Relaxed structures from a DFT study of In on Se's site in free-standing monolayer 2H-MoSe2

They can include metastable forms and reference structures, such as a clean host or a free molecule. Learned potentials proposed many of the starting structures, and made any amorphous part.

A slab (InMo36Se71, charge -1, net moment 2 μB), relaxed in HSE06:
108
Lattice="19.6876 0 0 -9.8438 17.05 0 0 0 19" pbc="T T F"
Se 0 1.894 7.326
Se 3.298 1.89 7.375
Se 6.567 1.894 7.431
Se 9.843 1.894 7.442
Se 13.121 1.894 7.429
Se 16.39 1.89 7.374
Se 4.923 4.737 7.428
Se 8.204 4.735 7.443
Se 11.484 4.736 7.442
Se 14.765 4.737 7.427
Se -1.645 4.752 7.373
Se 1.645 4.752 7.374
Se -3.283 7.582 7.429
Se 0 7.589 7.419
Se 3.284 7.582 7.429
Se 6.563 7.578 7.443
Se 9.844 7.578 7.447
Se 13.125 7.579 7.442
Se -4.922 10.42 7.441
Se -1.641 10.424 7.434
Se 1.641 10.424 7.434
Se 4.922 10.419 7.441
Se 8.203 10.419 7.443
Se 11.485 10.419 7.443
Se -6.56 13.257 7.43
Se -3.278 13.259 7.435
Se 0 13.261 7.438
Se 3.278 13.259 7.435
Se 6.561 13.257 7.43
Se 9.844 13.26 7.428
Se -8.19 16.091 7.375
Se -4.912 16.097 7.421
Se -1.637 16.101 7.435
Se 1.637 16.101 7.435
Se 4.913 16.097 7.419
Se 8.192 16.091 7.375
Mo 0 0.025 8.97
Mo 3.275 0.005 9.046
Mo 16.414 0.004 9.044
Mo -1.619 2.83 8.969
Mo 1.619 2.83 8.97
Mo 0 5.676 9.044
Mo 6.562 -0.001 9.078
Mo 13.126 -0.001 9.077
Mo 4.91 2.837 9.064
Mo 8.2 2.839 9.089
Mo 11.488 2.839 9.088
Mo 14.777 2.837 9.062
Mo -3.271 5.676 9.062
Mo 3.271 5.676 9.063
Mo 6.559 5.681 9.087
Mo 9.844 5.682 9.094
Mo 13.129 5.681 9.086
Mo -4.918 8.523 9.088
Mo -1.639 8.525 9.077
Mo 1.64 8.525 9.077
Mo 4.918 8.524 9.088
Mo 8.202 8.526 9.094
Mo 11.486 8.526 9.094
Mo -6.562 11.37 9.089
Mo -3.279 11.367 9.088
Mo 0 11.367 9.086
Mo 3.28 11.368 9.087
Mo 6.562 11.371 9.089
Mo 9.844 11.371 9.087
Mo -8.204 14.221 9.064
Mo -4.921 14.209 9.078
Mo -1.64 14.208 9.087
Mo 1.641 14.208 9.086
Mo 4.922 14.209 9.077
Mo 8.205 14.221 9.063
Mo 0 17.048 9.088
Se 3.21 1.893 10.687
Se 6.541 1.893 10.727
Se 9.844 1.892 10.737
Se 13.147 1.893 10.726
Se 16.477 1.893 10.685
Se -1.604 4.676 10.685
Se 1.603 4.676 10.686
Se 4.902 4.725 10.719
Se 8.197 4.733 10.739
Se 11.491 4.732 10.739
Se 14.786 4.725 10.718
Se -3.269 7.56 10.725
Se 0 7.557 10.712
Se 3.269 7.56 10.726
Se 6.556 7.574 10.739
Se 9.844 7.578 10.743
Se 13.132 7.574 10.739
Se -4.92 10.42 10.737
Se -1.639 10.413 10.734
Se 1.64 10.414 10.733
Se 4.92 10.421 10.737
Se 8.203 10.427 10.739
Se 11.485 10.426 10.739
Se -6.572 13.28 10.727
Se -3.285 13.265 10.734
Se 0.001 13.261 10.736
Se 3.286 13.265 10.734
Se 6.572 13.28 10.726
Se 9.844 13.284 10.719
Se -4.94 16.113 10.714
Se -1.646 16.104 10.734
Se 1.647 16.104 10.734
Se 4.941 16.113 10.713
Se -8.237 16.165 10.687
Se 8.237 16.166 10.686
In 0 1.894 11.674

A slab (InMo36Se71, charge -1), relaxed in HSE06:
108
Lattice="19.6876 0 0 -9.8438 17.05 0 0 0 19" pbc="T T F"
Se 0.023 1.909 7.309
Se 3.321 1.898 7.37
Se 6.578 1.897 7.425
Se 9.849 1.896 7.438
Se 13.122 1.896 7.431
Se 16.388 1.894 7.372
Se -1.629 4.681 7.427
Se 4.944 4.749 7.414
Se 8.219 4.742 7.442
Se 14.777 4.731 7.444
Se 1.663 4.765 7.373
Se -0.003 7.571 7.424
Se 3.292 7.588 7.426
Se 6.576 7.589 7.442
Se -1.649 10.411 7.447
Se 1.634 10.415 7.434
Se 4.926 10.423 7.439
Se 3.268 13.25 7.427
Se -3.292 13.257 7.446
Se -0.013 13.253 7.436
Se 6.564 13.259 7.432
Se 9.845 13.275 7.445
Se -8.246 16.143 7.429
Se -4.926 16.102 7.422
Se -1.646 16.098 7.433
Se 1.625 16.096 7.426
Se 4.891 16.085 7.401
Se 8.195 16.09 7.374
Se 11.496 4.739 7.45
Se -3.277 7.557 7.45
Se 9.856 7.585 7.457
Se 13.133 7.577 7.462
Se -4.927 10.416 7.461
Se 8.212 10.428 7.451
Se 11.487 10.428 7.463
Se -6.579 13.276 7.45
Mo 19.549 0.112 9.004
Mo 18.068 2.667 9.001
Mo 1.656 2.844 8.954
Mo 6.546 17.042 9.03
Mo 3.285 0.039 9.051
Mo 6.557 0.002 9.076
Mo 8.209 2.842 9.086
Mo 11.49 2.838 9.09
Mo 14.782 2.824 9.075
Mo 4.929 2.852 9.054
Mo 16.423 5.649 9.084
Mo 0.033 5.663 9.052
Mo 3.294 5.682 9.054
Mo 6.573 5.689 9.083
Mo 9.854 5.685 9.1
Mo 13.138 5.673 9.103
Mo -4.911 8.516 9.108
Mo -1.634 8.509 9.09
Mo 1.64 8.517 9.077
Mo 4.925 8.529 9.086
Mo 8.21 8.534 9.1
Mo 11.492 8.53 9.11
Mo -6.565 11.381 9.108
Mo -3.284 11.365 9.1
Mo -0.004 11.36 9.088
Mo 3.276 11.363 9.083
Mo 6.562 11.374 9.091
Mo 9.842 11.384 9.104
Mo -4.931 14.221 9.09
Mo -1.647 14.207 9.088
Mo 1.632 14.203 9.079
Mo 4.91 14.204 9.069
Mo 8.197 14.233 9.076
Mo 11.463 14.241 9.085
Mo -0.005 17.047 9.083
Mo 3.271 17.042 9.068
Se 16.452 1.833 10.721
Se 3.233 1.92 10.689
Se 6.548 1.898 10.722
Se 9.845 1.889 10.736
Se 13.141 1.88 10.726
Se -1.576 4.6 10.663
Se 1.64 4.676 10.687
Se 4.92 4.735 10.714
Se 8.204 4.734 10.739
Se 11.494 4.727 10.748
Se 14.792 4.709 10.739
Se -3.257 7.542 10.743
Se 0.009 7.542 10.722
Se 3.277 7.561 10.723
Se 6.562 7.579 10.739
Se -1.638 10.407 10.741
Se 1.638 10.407 10.732
Se 4.918 10.422 10.736
Se 8.2 10.433 10.748
Se -6.581 13.3 10.743
Se -3.29 13.269 10.741
Se -0.004 13.258 10.734
Se 3.276 13.26 10.727
Se 6.559 13.283 10.727
Se 9.835 13.299 10.74
Se -4.946 16.128 10.721
Se -1.651 16.106 10.731
Se 1.638 16.098 10.726
Se 4.92 16.102 10.703
Se -8.286 16.229 10.662
Se 8.173 16.176 10.721
Se 9.847 7.58 10.752
Se 13.137 7.57 10.755
Se -4.92 10.421 10.753
Se 11.484 10.434 10.756
In 0.114 1.963 11.691

A slab (InMo36Se71, charge -1, net moment 2 μB), relaxed in HSE06:
108
Lattice="19.6876 0 0 -9.8438 17.05 0 0 0 19" pbc="T T F"
Se 0 1.894 7.322
Se 3.299 1.89 7.371
Se 6.569 1.894 7.429
Se 9.845 1.894 7.443
Se 13.121 1.894 7.431
Se 16.39 1.89 7.374
Se 4.925 4.738 7.426
Se 8.205 4.736 7.443
Se 11.484 4.736 7.444
Se 14.764 4.737 7.428
Se -1.646 4.753 7.373
Se 1.646 4.753 7.371
Se -3.284 7.582 7.43
Se 0 7.59 7.419
Se 3.285 7.583 7.429
Se 6.564 7.58 7.444
Se 9.845 7.578 7.45
Se 13.125 7.579 7.445
Se -4.922 10.42 7.444
Se -1.641 10.425 7.436
Se 1.642 10.425 7.436
Se 4.923 10.42 7.444
Se 8.203 10.42 7.446
Se 11.485 10.419 7.446
Se -6.56 13.257 7.431
Se -3.277 13.259 7.436
Se 0.001 13.261 7.44
Se 3.278 13.259 7.437
Se 6.561 13.257 7.432
Se 9.844 13.259 7.43
Se -8.191 16.09 7.374
Se -4.911 16.096 7.419
Se -1.635 16.101 7.436
Se 1.637 16.101 7.437
Se 4.912 16.097 7.422
Se 8.191 16.09 7.375
Mo 0.001 0.025 8.968
Mo 3.275 0.004 9.043
Mo 16.414 0.004 9.045
Mo -1.618 2.829 8.967
Mo 1.62 2.83 8.965
Mo 0.001 5.676 9.042
Mo 6.563 -0.001 9.077
Mo 13.126 -0.001 9.079
Mo 4.911 2.837 9.061
Mo 8.201 2.84 9.089
Mo 11.488 2.84 9.09
Mo 14.778 2.837 9.064
Mo -3.271 5.676 9.063
Mo 3.272 5.676 9.061
Mo 6.559 5.681 9.087
Mo 9.844 5.682 9.096
Mo 13.13 5.681 9.089
Mo -4.918 8.523 9.091
Mo -1.639 8.525 9.077
Mo 1.64 8.525 9.077
Mo 4.919 8.524 9.09
Mo 8.202 8.526 9.097
Mo 11.487 8.526 9.097
Mo -6.562 11.371 9.091
Mo -3.279 11.368 9.089
Mo 0.001 11.367 9.088
Mo 3.28 11.368 9.09
Mo 6.563 11.371 9.092
Mo 9.844 11.371 9.09
Mo -8.204 14.221 9.064
Mo -4.92 14.209 9.078
Mo -1.64 14.209 9.088
Mo 1.641 14.209 9.089
Mo 4.922 14.209 9.08
Mo 8.205 14.221 9.065
Mo 0.001 17.048 9.089
Se 3.209 1.893 10.683
Se 6.54 1.894 10.725
Se 9.844 1.893 10.738
Se 13.148 1.894 10.727
Se 16.48 1.893 10.685
Se -1.602 4.675 10.684
Se 1.604 4.675 10.683
Se 4.901 4.724 10.717
Se 8.196 4.732 10.74
Se 11.492 4.732 10.741
Se 14.787 4.725 10.719
Se -3.268 7.559 10.727
Se 0.001 7.556 10.712
Se 3.269 7.559 10.726
Se 6.556 7.573 10.741
Se 9.844 7.577 10.746
Se 13.133 7.574 10.742
Se -4.919 10.42 10.739
Se -1.639 10.413 10.735
Se 1.64 10.413 10.735
Se 4.92 10.42 10.739
Se 8.204 10.427 10.743
Se 11.485 10.427 10.742
Se -6.571 13.282 10.728
Se -3.285 13.266 10.735
Se 0 13.261 10.738
Se 3.286 13.265 10.736
Se 6.573 13.281 10.729
Se 9.845 13.285 10.721
Se -4.94 16.115 10.712
Se -1.647 16.105 10.735
Se 1.647 16.105 10.736
Se 4.941 16.114 10.715
Se -8.236 16.167 10.685
Se 8.239 16.167 10.686
In 0.001 1.895 11.678

A slab (InMo36Se71, charge -1), relaxed in HSE06:
108
Lattice="19.6876 0 0 -9.8438 17.05 0 0 0 19" pbc="T T F"
Se 0.001 1.893 7.342
Se 3.282 1.892 7.387
Se 6.561 1.896 7.435
Se 9.844 1.896 7.447
Se 13.128 1.897 7.436
Se 16.407 1.893 7.388
Se 4.92 4.738 7.434
Se 8.203 4.736 7.448
Se 11.486 4.735 7.449
Se 14.769 4.737 7.435
Se -1.647 4.757 7.38
Se 1.647 4.759 7.378
Se -3.283 7.585 7.435
Se 0 7.592 7.427
Se 3.284 7.586 7.435
Se 6.562 7.578 7.447
Se 13.126 7.577 7.448
Se -4.922 10.42 7.446
Se -1.641 10.427 7.438
Se 1.641 10.427 7.438
Se 4.922 10.42 7.445
Se 8.202 10.416 7.447
Se 11.486 10.416 7.447
Se -6.561 13.255 7.434
Se -3.279 13.261 7.438
Se 0 13.264 7.441
Se 3.278 13.26 7.438
Se 6.561 13.255 7.434
Se 9.844 13.253 7.43
Se -8.193 16.084 7.382
Se -4.917 16.099 7.424
Se -1.639 16.104 7.439
Se 1.638 16.104 7.439
Se 4.915 16.098 7.422
Se 8.192 16.084 7.382
Se 9.844 7.576 7.452
Mo -0.001 0.013 8.976
Mo -1.597 2.856 8.986
Mo 1.601 2.86 8.984
Mo 6.575 17.042 9.049
Mo 6.558 0 9.082
Mo 9.844 0 9.092
Mo 13.129 0 9.082
Mo 4.905 2.839 9.069
Mo 8.198 2.839 9.094
Mo 11.49 2.839 9.094
Mo 14.784 2.839 9.07
Mo -3.268 5.681 9.072
Mo 0 5.676 9.053
Mo 3.269 5.681 9.07
Mo 6.557 5.681 9.093
Mo 9.844 5.68 9.1
Mo 13.131 5.681 9.093
Mo -4.918 8.525 9.094
Mo -1.64 8.53 9.082
Mo 1.641 8.53 9.082
Mo 4.919 8.525 9.094
Mo 8.201 8.524 9.099
Mo 11.487 8.523 9.099
Mo -6.562 11.369 9.093
Mo -3.28 11.37 9.091
Mo 0 11.37 9.09
Mo 3.28 11.369 9.091
Mo 6.562 11.369 9.093
Mo 9.844 11.366 9.092
Mo -8.207 14.214 9.068
Mo -4.922 14.21 9.081
Mo -1.641 14.21 9.09
Mo 1.641 14.21 9.09
Mo 4.921 14.21 9.081
Mo 8.207 14.214 9.068
Mo -6.578 17.043 9.051
Se 3.199 1.895 10.683
Se 6.537 1.894 10.731
Se 9.844 1.893 10.742
Se 13.152 1.893 10.731
Se 16.49 1.892 10.684
Se -1.601 4.693 10.705
Se 1.602 4.695 10.705
Se 4.9 4.726 10.725
Se 8.196 4.732 10.744
Se 11.492 4.732 10.745
Se 14.789 4.725 10.726
Se -3.269 7.566 10.733
Se 0 7.563 10.718
Se 3.27 7.566 10.732
Se 6.556 7.574 10.745
Se 9.844 7.576 10.748
Se 13.132 7.574 10.745
Se -4.92 10.422 10.742
Se -1.639 10.418 10.738
Se 1.639 10.418 10.738
Se 4.92 10.422 10.742
Se 8.203 10.424 10.744
Se 11.485 10.424 10.744
Se -6.571 13.279 10.731
Se -3.286 13.267 10.737
Se 0 13.264 10.739
Se 3.286 13.267 10.737
Se 6.571 13.279 10.731
Se 9.844 13.277 10.725
Se -4.943 16.113 10.718
Se -1.648 16.106 10.737
Se 1.647 16.106 10.737
Se 4.942 16.112 10.718
Se -8.239 16.156 10.696
Se 8.236 16.157 10.695
In -0.001 1.786 11.658

A slab (InMo36Se71, charge -2, net moment 1 μB), relaxed in r2SCAN+rVV10:
108
Lattice="19.822 0 0 -9.911 17.1663 0 0 0 19" pbc="T T F"
Se 0.002 1.907 7.734
Se 3.329 1.887 7.673
Se 6.613 1.901 7.692
Se 9.91 1.903 7.694
Se 13.209 1.9 7.686
Se 16.498 1.887 7.667
Se -1.646 4.799 7.666
Se 1.646 4.796 7.672
Se 4.951 4.765 7.694
Se 8.257 4.764 7.695
Se 11.563 4.765 7.693
Se 14.871 4.766 7.688
Se -3.301 7.638 7.686
Se 0.001 7.642 7.685
Se 3.302 7.636 7.689
Se 6.604 7.629 7.695
Se 9.911 7.629 7.696
Se 13.218 7.63 7.692
Se -4.953 10.493 7.693
Se -1.65 10.497 7.689
Se 1.651 10.496 7.689
Se 4.954 10.491 7.693
Se 8.258 10.492 7.694
Se 11.565 10.493 7.694
Se 3.299 13.349 7.689
Se 6.601 13.348 7.688
Se -6.599 13.35 7.691
Se -3.298 13.351 7.691
Se 0 13.351 7.69
Se 9.912 13.357 7.692
Se -8.23 16.204 7.675
Se -4.945 16.207 7.689
Se -1.648 16.208 7.692
Se 1.647 16.208 7.689
Se 4.946 16.205 7.684
Se 8.231 16.201 7.669
Mo 4.962 2.849 9.342
Mo 14.861 2.849 9.334
Mo 1.703 2.886 9.305
Mo 11.563 2.855 9.348
Mo 18.123 2.892 9.301
Mo -3.298 5.733 9.335
Mo -0.002 5.744 9.344
Mo 3.297 5.732 9.34
Mo 6.605 5.72 9.348
Mo 9.911 5.719 9.35
Mo 13.216 5.72 9.344
Mo -4.951 8.586 9.348
Mo -1.649 8.595 9.344
Mo 1.65 8.595 9.345
Mo 4.952 8.586 9.35
Mo 11.565 8.584 9.349
Mo -3.299 11.446 9.349
Mo 0.001 11.448 9.347
Mo 3.3 11.446 9.348
Mo 6.603 11.445 9.349
Mo 9.911 11.446 9.347
Mo -8.246 14.305 9.34
Mo -4.944 14.301 9.349
Mo -1.647 14.303 9.349
Mo 1.649 14.302 9.347
Mo 4.945 14.3 9.344
Mo 8.247 14.305 9.339
Mo 9.907 17.11 9.305
Mo -6.588 17.158 9.349
Mo -3.294 17.158 9.349
Mo 0 17.161 9.349
Mo 3.295 17.158 9.344
Mo 6.59 17.154 9.343
Mo 8.261 2.855 9.351
Mo 8.258 8.584 9.35
Mo -6.602 11.446 9.35
Se 3.284 1.902 11.006
Se 6.605 1.9 11.007
Se 9.913 1.903 11.005
Se 13.22 1.9 11
Se 16.539 1.902 10.996
Se -1.639 4.755 10.999
Se 1.635 4.754 11
Se 4.944 4.762 10.994
Se 8.256 4.766 11.005
Se 11.568 4.765 11.002
Se 14.878 4.761 10.988
Se -3.296 7.629 11.001
Se 0 7.639 11.001
Se 3.296 7.629 11.004
Se 6.604 7.628 11.004
Se 9.912 7.629 11.004
Se 13.22 7.626 11.002
Se -4.951 10.491 11.005
Se -1.649 10.493 11.005
Se 1.651 10.494 11.005
Se 4.953 10.492 11.005
Se 8.259 10.495 11.004
Se 11.564 10.494 11.004
Se -3.298 13.35 11.007
Se -6.603 13.358 11.005
Se 0.002 13.351 11.006
Se 3.301 13.351 11.005
Se 6.604 13.358 11.002
Se 9.911 13.365 10.993
Se -8.266 16.234 11.001
Se -4.947 16.207 11.006
Se -1.648 16.209 11.007
Se 1.651 16.209 11.005
Se 4.948 16.207 11
Se 8.263 16.232 11.002
In -0.001 1.909 11.334

A slab (InMo36Se71, charge -2, net moment 1 μB), relaxed in r2SCAN+rVV10:
108
Lattice="19.822 0 0 -9.911 17.1663 0 0 0 19" pbc="T T F"
Se 0.005 1.917 7.435
Se 3.346 1.898 7.454
Se 6.624 1.903 7.505
Se 9.912 1.903 7.517
Se 13.201 1.901 7.506
Se 16.477 1.892 7.453
Se -1.647 4.761 7.479
Se 1.658 4.778 7.469
Se 4.964 4.772 7.502
Se 8.265 4.77 7.52
Se 11.564 4.769 7.522
Se 14.867 4.767 7.507
Se -3.301 7.625 7.515
Se 0.001 7.625 7.506
Se 3.306 7.633 7.511
Se 6.611 7.637 7.524
Se 9.914 7.637 7.53
Se 13.217 7.634 7.527
Se -4.955 10.492 7.527
Se -1.652 10.487 7.52
Se 1.649 10.488 7.518
Se 4.956 10.493 7.523
Se 8.261 10.503 7.528
Se 11.564 10.502 7.53
Se -3.3 13.345 7.519
Se -0.003 13.343 7.518
Se 3.294 13.343 7.515
Se -6.608 13.361 7.518
Se 6.604 13.357 7.515
Se 9.911 13.371 7.518
Se -8.254 16.23 7.482
Se -4.94 16.205 7.499
Se -1.646 16.203 7.512
Se 1.641 16.202 7.511
Se 4.93 16.199 7.492
Se 8.242 16.218 7.472
Mo 3.327 0.02 9.14
Mo 16.488 0.006 9.136
Mo -0.025 0.06 9.093
Mo 1.684 2.83 9.064
Mo 14.864 2.848 9.148
Mo 18.146 2.792 9.071
Mo 4.964 2.854 9.145
Mo 0.011 5.707 9.146
Mo 3.302 5.717 9.148
Mo 8.263 2.857 9.172
Mo 11.562 2.856 9.173
Mo -3.294 5.707 9.153
Mo 6.61 5.723 9.17
Mo 9.914 5.724 9.18
Mo 13.219 5.719 9.174
Mo -4.948 8.581 9.18
Mo -1.646 8.577 9.17
Mo 1.649 8.579 9.168
Mo 4.952 8.585 9.176
Mo 8.26 8.592 9.183
Mo 11.566 8.591 9.185
Mo -3.3 11.442 9.179
Mo -0.001 11.439 9.176
Mo 3.298 11.442 9.176
Mo -6.604 11.456 9.182
Mo 6.604 11.454 9.179
Mo 9.911 11.464 9.181
Mo -8.26 14.333 9.161
Mo -4.948 14.309 9.169
Mo -1.65 14.3 9.174
Mo 1.645 14.298 9.172
Mo 4.942 14.305 9.165
Mo 8.254 14.33 9.158
Mo -3.296 17.159 9.162
Mo -0.001 17.159 9.172
Mo 3.292 17.156 9.161
Se 3.264 1.908 10.798
Se 6.598 1.902 10.818
Se 9.911 1.901 10.829
Se 13.226 1.898 10.818
Se 16.557 1.888 10.804
Se -1.62 4.677 10.775
Se 1.635 4.692 10.78
Se 14.886 4.75 10.812
Se 4.944 4.757 10.807
Se 8.256 4.765 10.829
Se 11.57 4.763 10.831
Se -3.287 7.604 10.825
Se 0.003 7.6 10.816
Se 3.293 7.61 10.822
Se 6.603 7.628 10.831
Se 9.913 7.633 10.837
Se 13.223 7.625 10.834
Se -4.952 10.492 10.836
Se -1.649 10.479 10.832
Se 1.649 10.479 10.831
Se 4.953 10.493 10.833
Se 8.259 10.507 10.836
Se 11.563 10.507 10.837
Se -0.001 13.346 10.832
Se -6.614 13.381 10.826
Se -3.304 13.353 10.832
Se 3.3 13.351 10.829
Se 6.609 13.378 10.823
Se 9.909 13.395 10.821
Se -4.96 16.223 10.814
Se -1.654 16.21 10.827
Se 1.65 16.208 10.827
Se 4.953 16.216 10.812
Se -8.288 16.3 10.787
Se 8.266 16.291 10.796
In 0.012 1.946 11.565

A slab (InMo36Se71, charge +1), relaxed in HSE06:
108
Lattice="19.6876 0 0 -9.8438 17.05 0 0 0 19" pbc="T T F"
Se 0 1.894 7.103
Se 3.273 1.92 7.202
Se 16.416 1.921 7.203
Se -1.658 4.714 7.203
Se 1.658 4.715 7.202
Se 0 7.572 7.244
Se -8.229 16.097 7.202
Se -4.924 16.104 7.242
Se 4.927 16.105 7.244
Se 8.23 16.098 7.201
Se 6.56 1.905 7.26
Se 9.845 1.902 7.27
Se 13.129 1.905 7.26
Se 4.928 4.739 7.26
Se 8.205 4.74 7.275
Se 11.483 4.74 7.275
Se 14.761 4.739 7.261
Se -3.289 7.569 7.26
Se 3.289 7.569 7.26
Se 6.567 7.577 7.274
Se 9.844 7.577 7.279
Se 13.122 7.577 7.275
Se -4.928 10.415 7.27
Se -1.644 10.415 7.259
Se 1.645 10.415 7.259
Se 4.928 10.416 7.27
Se 8.206 10.416 7.274
Se 11.482 10.416 7.274
Se -6.573 13.258 7.259
Se -3.285 13.259 7.259
Se 0.001 13.261 7.259
Se 3.287 13.26 7.259
Se 6.574 13.259 7.259
Se 9.844 13.255 7.259
Se -1.641 16.107 7.259
Se 1.643 16.108 7.259
Mo 0 0.086 8.799
Mo -1.565 2.798 8.8
Mo 1.566 2.798 8.799
Mo 3.241 0.023 8.855
Mo 6.55 0.007 8.902
Mo 9.844 0.003 8.913
Mo 13.138 0.008 8.903
Mo 16.449 0.025 8.857
Mo 4.897 2.844 8.9
Mo 8.197 2.843 8.921
Mo 11.492 2.843 8.921
Mo 14.792 2.844 8.901
Mo 0 5.634 8.858
Mo 3.271 5.659 8.9
Mo 6.559 5.681 8.923
Mo 9.844 5.683 8.929
Mo 13.129 5.681 8.924
Mo 16.417 5.659 8.901
Mo -1.641 8.51 8.903
Mo 1.641 8.509 8.902
Mo 4.92 8.518 8.92
Mo 8.203 8.525 8.929
Mo 11.485 8.525 8.929
Mo 14.768 8.517 8.921
Mo -6.567 11.372 8.92
Mo -3.283 11.365 8.913
Mo 0 11.361 8.907
Mo 3.284 11.365 8.912
Mo 6.568 11.372 8.92
Mo 9.844 11.371 8.923
Mo -4.935 14.215 8.902
Mo -1.645 14.211 8.907
Mo 1.646 14.211 8.907
Mo 4.936 14.215 8.902
Mo 8.219 14.23 8.899
Mo 11.47 14.229 8.9
Se 3.182 1.89 10.505
Se 16.508 1.892 10.506
Se -1.588 4.649 10.506
Se 1.589 4.649 10.506
Se 0.001 7.532 10.531
Se -4.961 16.125 10.53
Se 4.962 16.125 10.53
Se -8.249 16.191 10.505
Se 8.253 16.191 10.505
Se 6.537 1.894 10.557
Se 9.844 1.892 10.568
Se 13.152 1.894 10.558
Se 4.907 4.727 10.562
Se 8.199 4.732 10.577
Se 11.489 4.733 10.577
Se 14.781 4.728 10.562
Se -3.267 7.555 10.558
Se 3.268 7.554 10.558
Se 6.557 7.575 10.576
Se 9.844 7.578 10.581
Se 13.131 7.576 10.577
Se -4.92 10.42 10.568
Se -1.638 10.408 10.556
Se 1.639 10.408 10.556
Se 4.921 10.42 10.567
Se 8.203 10.425 10.576
Se 11.485 10.425 10.576
Se -6.575 13.284 10.557
Se -3.29 13.268 10.556
Se 0.001 13.261 10.555
Se 3.291 13.268 10.556
Se 6.577 13.284 10.557
Se 9.844 13.279 10.561
Se -1.651 16.106 10.556
Se 1.652 16.107 10.556
In -0.003 1.897 11.897

A slab (InMo36Se71, net moment 1 μB), relaxed in HSE06:
108
Lattice="19.6876 0 0 -9.8438 17.05 0 0 0 19" pbc="T T F"
Se 0 1.912 7.235
Se 3.309 1.897 7.29
Se 16.379 1.897 7.289
Se -1.649 4.739 7.31
Se 1.65 4.738 7.311
Se -8.225 16.108 7.324
Se 8.226 16.108 7.325
Se 6.572 1.897 7.359
Se 9.844 1.895 7.37
Se 13.116 1.896 7.359
Se 4.93 4.739 7.36
Se 8.207 4.739 7.375
Se 11.481 4.739 7.374
Se 14.758 4.74 7.359
Se -3.287 7.576 7.367
Se 0 7.575 7.358
Se 3.287 7.576 7.367
Se 6.566 7.581 7.381
Se 9.844 7.583 7.385
Se 13.121 7.582 7.38
Se -4.928 10.42 7.381
Se -1.643 10.416 7.372
Se 1.643 10.415 7.372
Se 4.928 10.419 7.381
Se 8.206 10.423 7.386
Se 11.482 10.423 7.385
Se -6.573 13.263 7.373
Se -3.283 13.255 7.37
Se 0 13.255 7.371
Se 3.283 13.255 7.37
Se 6.573 13.263 7.373
Se 9.844 13.265 7.375
Se -4.916 16.095 7.35
Se -1.638 16.099 7.364
Se 1.638 16.099 7.364
Se 4.917 16.095 7.35
Mo 0.001 0.1 8.926
Mo 1.64 2.782 8.892
Mo 18.047 2.784 8.891
Mo 3.264 0.016 8.969
Mo 6.56 0.002 9.006
Mo 13.128 0.002 9.006
Mo 16.424 0.016 8.97
Mo 4.912 2.836 8.995
Mo 8.202 2.841 9.02
Mo 11.486 2.841 9.02
Mo 14.775 2.836 8.995
Mo 0 5.654 8.978
Mo 3.278 5.665 8.998
Mo 6.563 5.681 9.023
Mo 9.844 5.683 9.03
Mo 13.125 5.681 9.022
Mo 16.41 5.666 8.998
Mo -4.92 8.521 9.028
Mo -1.64 8.513 9.015
Mo 1.64 8.513 9.015
Mo 4.92 8.521 9.028
Mo 8.203 8.528 9.035
Mo 11.484 8.528 9.035
Mo -6.567 11.375 9.031
Mo -3.282 11.365 9.025
Mo 0 11.361 9.021
Mo 3.282 11.365 9.025
Mo 6.567 11.375 9.031
Mo 9.844 11.377 9.035
Mo -8.216 14.234 9.013
Mo -4.927 14.212 9.013
Mo -1.642 14.207 9.018
Mo 1.643 14.207 9.018
Mo 4.927 14.212 9.013
Mo 8.216 14.234 9.013
Mo 0 17.048 9.017
Se 3.224 1.883 10.626
Se 16.464 1.883 10.626
Se -1.609 4.645 10.604
Se 1.609 4.644 10.604
Se 0 7.54 10.648
Se -4.945 16.119 10.641
Se 4.945 16.119 10.641
Se -8.238 16.196 10.622
Se 8.239 16.196 10.622
Se 6.545 1.893 10.657
Se 9.844 1.891 10.668
Se 13.143 1.893 10.657
Se 4.909 4.722 10.656
Se 8.2 4.731 10.675
Se 11.488 4.731 10.675
Se 14.778 4.723 10.655
Se -3.271 7.552 10.663
Se 3.271 7.552 10.664
Se 6.558 7.572 10.679
Se 9.844 7.577 10.684
Se 13.13 7.572 10.679
Se -4.921 10.42 10.677
Se -1.639 10.407 10.669
Se 1.639 10.407 10.669
Se 4.921 10.42 10.677
Se 8.203 10.427 10.685
Se 11.485 10.427 10.684
Se -6.573 13.287 10.668
Se -3.286 13.266 10.668
Se 0 13.26 10.667
Se 3.286 13.266 10.668
Se 6.573 13.287 10.668
Se 9.844 13.287 10.673
Se -1.647 16.105 10.663
Se 1.647 16.105 10.663
In 0.002 1.939 11.765
